Relaxed crystal structures

Co2SbAs (P-6m2), relaxed in r2SCAN+rVV10:
{"group": "P-6m2", "cell": {"a": 3.68, "c": 5.072}, "sites": [["Co", "2g", 0, 0, 0.2366], ["As", "1c", "1/3", "2/3", 0], ["Sb", "1f", "2/3", "1/3", 0.5]]}

CoSbAs (P21/c), relaxed in r2SCAN+rVV10:
{"group": "P2_1/c", "cell": {"a": 6.161, "b": 6.087, "c": 6.189, "beta": 116.02}, "sites": [["Co", "4e", 0.2878, 0.0099, 0.2931], ["As", "4e", 0.3515, 0.3579, 0.1675], ["Sb", "4e", 0.1528, 0.6324, 0.3652]]}

Co2Sb3As3 (R-3), relaxed in r2SCAN+rVV10:
{"group": "R-3", "cell": {"a": 12.173, "c": 14.883}, "sites": [["Co", "6c", 0, 0, 0.2431], ["Co", "18f", 0.6661, 0.8359, 0.0892], ["As", "18f", 0.8348, 0.0055, 0.1647], ["As", "18f", 0.9419, 0.2183, 0.5591], ["Sb", "18f", 0.9367, 0.2133, 0.0629], ["Sb", "18f", 0.8374, 0.0133, 0.6635]]}

Co2Sb3As (P21), relaxed in r2SCAN+rVV10:
{"group": "P2_1", "cell": {"a": 6.317, "b": 6.234, "c": 6.354, "beta": 116.59}, "sites": [["Co", "2a", 0.2863, 0.015, 0.0311], ["Co", "2a", 0.7262, 0.0045, 0.4524], ["As", "2a", 0.3503, 0.3676, 0.9164], ["Sb", "2a", 0.6498, 0.6523, 0.5811], ["Sb", "2a", 0.1515, 0.6401, 0.1138], ["Sb", "2a", 0.8517, 0.3681, 0.3786]]}

Mo3Sb6As (I4/mmm), relaxed in r2SCAN+rVV10:
{"group": "I4/mmm", "cell": {"a": 9.601, "c": 9.284}, "sites": [["Mo", "4e", 0, 0, 0.3373], ["Mo", "8i", 0.3516, 0, 0], ["As", "4d", 0, 0.5, 0.25], ["Sb", "8j", 0.2551, 0.5, 0], ["Sb", "16m", 0.1631, 0.1631, 0.1611]]}

Ni2SbAs (Pmmn), relaxed in r2SCAN:
{"group": "Pmmn", "origin": 2, "cell": {"a": 3.774, "b": 5.081, "c": 6.509}, "sites": [["Ni", "4e", 0.25, 0.0041, 0.2283], ["Sb", "2a", 0.25, 0.25, 0.585], ["As", "2b", 0.25, 0.75, 0.9165]]}

Fe2SbAs3 (P21), relaxed in r2SCAN+rVV10:
{"group": "P2_1", "cell": {"a": 6.181, "b": 6.174, "c": 6.171, "beta": 121.57}, "sites": [["Fe", "2a", 0.2669, 0.012, 0.0017], ["Fe", "2a", 0.7413, 0.0036, 0.4808], ["As", "2a", 0.3492, 0.3602, 0.9143], ["As", "2a", 0.6599, 0.635, 0.5939], ["Sb", "2a", 0.1603, 0.6457, 0.0883], ["As", "2a", 0.8431, 0.3788, 0.4089]]}

FeAs2 (Pnnm), relaxed in r2SCAN+rVV10:
{"group": "Pnnm", "cell": {"a": 5.243, "b": 5.958, "c": 2.889}, "sites": [["Fe", "2a", 0, 0, 0], ["As", "4g", 0.1781, 0.3628, 0]]}

Co2Sb3As (P-1), relaxed in r2SCAN:
{"group": "P-1", "cell": {"a": 6.341, "b": 6.251, "c": 6.372, "alpha": 91.01, "beta": 116.42, "gamma": 89.02}, "sites": [["Co", "2i", 0.284, 0, 0.2968], ["Co", "2i", 0.2751, 0.4893, 0.7783], ["As", "2i", 0.3529, 0.1413, 0.6651], ["Sb", "2i", 0.3473, 0.3559, 0.1674], ["Sb", "2i", 0.1445, 0.6425, 0.3701], ["Sb", "2i", 0.1546, 0.8696, 0.8651]]}

Co4Sb9As3 (R-3), relaxed in r2SCAN+rVV10:
{"group": "R-3", "cell": {"a": 12.445, "c": 15.338}, "sites": [["Co", "6c", 0, 0, 0.2413], ["Co", "18f", 0.6735, 0.8383, 0.0844], ["As", "18f", 0.8356, 0.0056, 0.1638], ["Sb", "18f", 0.9415, 0.2182, 0.5586], ["Sb", "18f", 0.9362, 0.2099, 0.0636], ["Sb", "18f", 0.835, 0.0033, 0.6658]]}

Co3SbAs2 (Pnma), relaxed in r2SCAN+rVV10:
{"group": "Pnma", "cell": {"a": 5.271, "b": 10.643, "c": 6.075}, "sites": [["Co", "4c", 0.0012, 0.25, 0.2225], ["Co", "8d", -0.0054, 0.5686, 0.2039], ["Sb", "4c", 0.213, 0.25, 0.5955], ["As", "8d", 0.2078, 0.5851, 0.5821]]}

Ni3SbAs (P-6m2), relaxed in r2SCAN:
{"group": "P-6m2", "cell": {"a": 3.919, "c": 5.327}, "sites": [["Ni", "2g", 0, 0, 0.2572], ["Ni", "1e", "2/3", "1/3", 0], ["As", "1c", "1/3", "2/3", 0], ["Sb", "1f", "2/3", "1/3", 0.5]]}

Ni12Sb3As2 (P2/m), relaxed in r2SCAN+rVV10:
{"group": "P2/m", "cell": {"a": 8.91, "b": 5.404, "c": 9.088, "beta": 91.35}, "sites": [["Ni", "4o", 0.1109, 0.2379, 0.1925], ["Ni", "4o", 0.8223, 0.242, 0.1133], ["Ni", "4o", 0.614, 0.7514, 0.6845], ["Ni", "4o", 0.3179, 0.7572, 0.5955], ["Ni", "2m", 0.3256, 0, 0.0807], ["Ni", "2m", 0.9263, 0, 0.356], ["Ni", "2n", 0.8253, 0.5, 0.5864], ["Ni", "2n", 0.4094, 0.5, 0.8177], ["As", "2m", 0.1905, 0, 0.4095], ["Sb", "2m", 0.5889, 0, 0.1846], ["Sb", "2n", 0.6826, 0.5, 0.9174], ["Sb", "2n", 0.0903, 0.5, 0.677], ["As", "1a", 0, 0, 0], ["As", "1h", 0.5, 0.5, 0.5]]}
